Relaxed structures: CoAl(110) on Al2O3(11−20) (corundum structure)

The metal film is strained to fit the substrate, and the learned potential PET-MAD placed it. DFT then relaxed the substrate's upper half and the film's two nearest planes, with the rest of the film rigid.

The substrate's slab alone (48 Al and 72 O atoms), relaxed in r2SCAN+rVV10:
120
Lattice="-6.9858 0 0 -1.5619 -15.2819 0 0 0 27.7594" pbc="T T F"
O -2.789 -10.191 5.5
O -2.269 -5.097 5.5
O -1.748 -0.003 5.5
O -5.565 -13.473 5.753
O -7.517 -11.997 5.753
O -5.045 -8.379 5.753
O -6.997 -6.903 5.753
O -4.524 -3.285 5.753
O -6.476 -1.809 5.753
Al -3.954 -13.955 6.387
Al -2.144 -11.52 6.388
Al -3.434 -8.861 6.387
Al -1.623 -6.426 6.388
Al -2.913 -3.767 6.387
Al -1.103 -1.332 6.388
Al -7.303 -13.675 6.475
Al -5.78 -11.796 6.476
Al -6.782 -8.582 6.475
Al -5.259 -6.702 6.476
Al -6.262 -3.488 6.475
Al -4.738 -1.608 6.476
O -2.079 -13.505 7.043
O -4.019 -11.966 7.046
O -1.558 -8.411 7.043
O -3.499 -6.872 7.046
O -1.038 -3.317 7.043
O -2.978 -1.778 7.046
O -6.281 -10.188 7.277
O -5.76 -5.094 7.277
O -5.24 0 7.277
O -6.542 -12.735 7.971
O -6.021 -7.641 7.971
O -5.501 -2.547 7.971
O -4.306 -14.521 8.097
O -1.791 -10.949 8.097
O -3.785 -9.427 8.097
O -1.271 -5.855 8.097
O -3.264 -4.333 8.097
O -0.75 -0.761 8.097
Al -5.968 -14.261 8.821
Al -2.501 -14.218 8.76
Al -3.596 -11.252 8.76
Al -7.115 -11.209 8.82
Al -5.447 -9.167 8.821
Al -1.98 -9.124 8.76
Al -3.076 -6.158 8.76
Al -6.594 -6.115 8.82
Al -4.927 -4.073 8.821
Al -1.46 -4.03 8.76
Al -2.555 -1.064 8.76
Al -6.073 -1.021 8.82
O -7.792 -14.501 9.521
O -5.29 -10.968 9.521
O -7.271 -9.407 9.521
O -4.769 -5.874 9.521
O -6.751 -4.314 9.521
O -4.249 -0.78 9.521
O -3.048 -12.735 9.713
O -2.527 -7.641 9.713
O -2.007 -2.547 9.713
O -2.788 -10.188 10.282
O -2.267 -5.094 10.282
O -1.747 0 10.282
O -5.551 -13.522 10.479
O -7.531 -11.948 10.479
O -5.031 -8.428 10.479
O -7.011 -6.854 10.479
O -4.51 -3.334 10.479
O -6.49 -1.76 10.479
Al -7.375 -13.758 11.158
Al -3.855 -13.8 11.224
Al -5.707 -11.712 11.157
Al -2.242 -11.671 11.224
Al -6.854 -8.664 11.158
Al -3.334 -8.706 11.224
Al -5.187 -6.618 11.157
Al -1.721 -6.577 11.224
Al -6.334 -3.57 11.158
Al -2.814 -3.612 11.224
Al -4.666 -1.524 11.157
Al -1.201 -1.483 11.224
O -2.053 -13.497 11.88
O -4.044 -11.973 11.88
O -1.532 -8.403 11.88
O -3.523 -6.88 11.88
O -1.011 -3.309 11.88
O -3.003 -1.786 11.88
O -6.281 -10.188 12.009
O -5.76 -5.094 12.009
O -5.24 0 12.009
O -6.541 -12.736 12.713
O -6.021 -7.641 12.713
O -5.5 -2.548 12.713
O -4.278 -14.513 12.938
O -1.819 -10.958 12.94
O -3.757 -9.419 12.938
O -1.299 -5.864 12.94
O -3.236 -4.325 12.938
O -0.778 -0.77 12.94
Al -6.039 -14.341 13.506
Al -7.043 -11.13 13.507
Al -5.519 -9.247 13.506
Al -6.522 -6.036 13.507
Al -4.998 -4.153 13.506
Al -6.001 -0.942 13.507
Al -2.404 -14.068 13.594
Al -3.692 -11.405 13.595
Al -1.883 -8.974 13.594
Al -3.172 -6.311 13.595
Al -1.363 -3.88 13.594
Al -2.651 -1.217 13.595
O -7.779 -14.547 14.23
O -5.303 -10.924 14.23
O -7.258 -9.453 14.23
O -4.782 -5.83 14.23
O -6.737 -4.359 14.23
O -4.262 -0.736 14.23
O -3.048 -12.737 14.48
O -2.528 -7.643 14.48
O -2.007 -2.549 14.48

The strained film alone (40 Al and 40 Co atoms), relaxed in r2SCAN+rVV10:
80
Lattice="-6.9858 0 0 -1.5619 -15.2819 0 0 0 27.7594" pbc="T T F"
Al -5.404 -14.386 16.567
Al -3.152 -12.858 16.567
Al -7.886 -11.33 16.567
Al -5.634 -9.802 16.567
Al -3.382 -8.274 16.567
Al -1.131 -6.745 16.567
Al -5.864 -5.217 16.567
Al -3.612 -3.689 16.567
Al -1.361 -2.161 16.567
Al -6.094 -0.633 16.567
Co -3.037 -15.15 16.802
Co -7.771 -13.622 16.802
Co -5.519 -12.094 16.802
Co -3.267 -10.566 16.802
Co -1.016 -9.038 16.802
Co -5.749 -7.51 16.802
Co -3.497 -5.981 16.802
Co -1.246 -4.453 16.802
Co -5.979 -2.925 16.802
Co -3.727 -1.397 16.802
Co -6.53 -15.151 18.735
Al -1.911 -14.387 18.724
Co -4.278 -13.623 18.735
Al -6.645 -12.859 18.724
Co -2.026 -12.095 18.735
Al -4.393 -11.331 18.724
Co -6.76 -10.567 18.735
Al -2.141 -9.802 18.724
Co -4.508 -9.038 18.735
Al -6.875 -8.274 18.724
Co -2.257 -7.51 18.735
Al -4.623 -6.746 18.724
Co -6.99 -5.982 18.735
Al -2.371 -5.218 18.724
Co -4.738 -4.454 18.735
Al -7.105 -3.69 18.724
Co -2.487 -2.926 18.735
Al -4.853 -2.162 18.724
Co -0.235 -1.397 18.735
Al -2.601 -0.633 18.724
Co -3.038 -15.151 20.741
Al -5.405 -14.387 20.741
Co -7.772 -13.623 20.741
Al -3.153 -12.859 20.741
Co -5.52 -12.095 20.741
Al -7.887 -11.331 20.741
Co -3.268 -10.567 20.741
Al -5.635 -9.803 20.741
Co -1.016 -9.039 20.741
Al -3.383 -8.275 20.741
Co -5.75 -7.51 20.741
Al -1.131 -6.746 20.741
Co -3.498 -5.982 20.741
Al -5.865 -5.218 20.741
Co -1.246 -4.454 20.741
Al -3.613 -3.69 20.741
Co -5.98 -2.926 20.741
Al -1.361 -2.162 20.741
Co -3.728 -1.398 20.741
Al -6.095 -0.634 20.741
Co -6.531 -15.151 22.733
Al -1.912 -14.387 22.733
Co -4.279 -13.623 22.733
Al -6.646 -12.859 22.733
Co -2.027 -12.095 22.733
Al -4.394 -11.331 22.733
Co -6.761 -10.567 22.733
Al -2.142 -9.803 22.733
Co -4.509 -9.039 22.733
Al -6.876 -8.274 22.733
Co -2.257 -7.511 22.733
Al -4.624 -6.746 22.733
Co -6.991 -5.982 22.733
Al -2.372 -5.218 22.733
Co -4.739 -4.454 22.733
Al -7.106 -3.69 22.733
Co -2.487 -2.926 22.733
Al -4.854 -2.162 22.733
Co -0.235 -1.398 22.733
Al -2.602 -0.634 22.733
